Relaxed surfaces of Ni3Pt (Pm-3m)

Miller indices refer to the conventional cell with roughly a = 3.6 Å. A slab's termination, or an adsorbate's site, needn't be the most stable one. Unless it was free, the lattice is the bulk crystal's, which may come from another functional.

A (111) slab (15 Ni and 5 Pt atoms, net moment 15.2 μB), relaxed in r2SCAN:
20
Lattice="5.1234 0 0 2.5617 4.437 0 0 0 22.5865" pbc="T T F"
Pt 0 0 7.102
Ni 2.562 0.044 7.141
Ni 1.319 2.196 7.141
Ni 3.804 2.196 7.141
Ni 1.282 0.74 9.194
Ni 3.842 0.74 9.194
Ni 2.562 2.957 9.194
Pt 5.123 2.958 9.209
Pt 2.562 1.479 11.293
Ni 5.123 1.479 11.293
Ni 3.843 3.698 11.293
Ni 6.404 3.698 11.293
Pt 0 0 13.378
Ni 2.562 0.001 13.393
Ni 1.282 2.218 13.393
Ni 3.842 2.218 13.393
Ni 1.319 0.762 15.446
Ni 3.804 0.762 15.446
Ni 2.562 2.914 15.446
Pt 5.123 2.958 15.485

A (221) slab (27 Ni and 9 Pt atoms, net moment 26.9 μB), relaxed in r2SCAN with the first 16 atoms held:
36
Lattice="5.1234 0 0 2.5617 7.6851 0 0 0 24.4846" pbc="T T F"
Pt 2.562 5.977 10.129
Ni 5.123 5.977 10.129
Ni 1.281 3.843 10.733
Ni 3.843 3.843 10.733
Ni 2.562 1.708 11.337
Pt 5.123 1.708 11.337
Ni 3.843 7.258 11.94
Ni 6.404 7.258 11.94
Ni 2.562 5.123 12.544
Pt 5.123 5.123 12.544
Ni 1.281 2.989 13.148
Ni 3.843 2.989 13.148
Pt 2.562 0.854 13.752
Ni 5.123 0.854 13.752
Ni 3.843 6.404 14.356
Ni 6.404 6.404 14.356
Ni 1.205 1.217 7.3
Ni 3.919 1.217 7.3
Ni 2.562 6.82 7.737
Pt 5.123 6.822 7.718
Ni 3.885 4.705 8.348
Ni 6.362 4.705 8.348
Pt 2.562 2.635 8.856
Ni 5.123 2.652 8.885
Ni 1.285 0.452 9.526
Ni 3.839 0.452 9.526
Pt 2.562 4.235 14.945
Ni 5.123 4.232 14.951
Ni 1.279 2.079 15.593
Ni 3.845 2.079 15.593
Pt 2.562 7.637 16.188
Ni 5.123 7.627 16.163
Ni 3.879 5.554 16.738
Ni 6.367 5.554 16.738
Pt 5.123 3.434 17.312
Ni 2.562 3.466 17.265

A (110) slab (24 Ni and 8 Pt atoms, net moment 23.8 μB), relaxed in r2SCAN:
32
Lattice="5.1234 0 0 0 7.2456 0 0 0 24.4669" pbc="T T F"
Ni 1.353 5.434 7.347
Ni 3.77 5.434 7.347
Ni 2.562 0.041 8.393
Pt 0 0.05 8.377
Pt 0 3.573 8.377
Ni 2.562 3.582 8.393
Ni 1.289 1.811 9.651
Ni 3.835 1.811 9.651
Ni 1.273 5.434 9.653
Ni 3.851 5.434 9.653
Ni 0 0.019 10.958
Pt 2.562 0.002 10.964
Ni 0 3.604 10.958
Pt 2.562 3.621 10.964
Ni 1.281 1.811 12.242
Ni 3.842 1.811 12.242
Ni 1.28 5.434 12.225
Ni 3.843 5.434 12.225
Pt 0 3.625 13.503
Ni 2.562 3.642 13.509
Pt 0 7.243 13.503
Ni 2.562 7.227 13.509
Ni 1.289 1.811 14.814
Ni 3.834 1.811 14.814
Ni 1.273 5.434 14.816
Ni 3.85 5.434 14.816
Ni 0 3.663 16.074
Pt 2.562 3.673 16.089
Ni 0 7.205 16.074
Pt 2.562 7.195 16.089
Ni 1.209 1.811 17.12
Ni 3.915 1.811 17.12

A (211) slab (21 Ni and 7 Pt atoms, net moment 21 μB), relaxed in r2SCAN with the first 12 atoms held:
28
Lattice="5.1234 0 0 0 6.2749 0 0 0 23.8335" pbc="T T F"
Ni 1.281 2.092 10.068
Ni 3.843 2.092 10.068
Pt 0 4.183 10.808
Ni 2.562 4.183 10.808
Ni 1.281 0 11.547
Ni 3.843 0 11.547
Ni 0 2.092 12.287
Pt 2.562 2.092 12.287
Ni 1.281 4.183 13.026
Ni 3.843 4.183 13.026
Pt 0 0 13.766
Ni 2.562 0 13.766
Ni 1.268 0.033 7.247
Ni 3.855 0.033 7.247
Pt 0 2.112 7.852
Ni 2.562 2.127 7.896
Ni 1.309 4.149 8.547
Ni 3.815 4.149 8.547
Pt 2.562 6.228 9.348
Ni 0 6.257 9.324
Ni 1.278 2.135 14.495
Ni 3.846 2.135 14.495
Ni 0 4.201 15.235
Pt 2.562 4.242 15.337
Ni 1.302 0.047 15.963
Ni 3.821 0.047 15.963
Ni 2.562 2.017 16.575
Pt 0 2.094 16.659
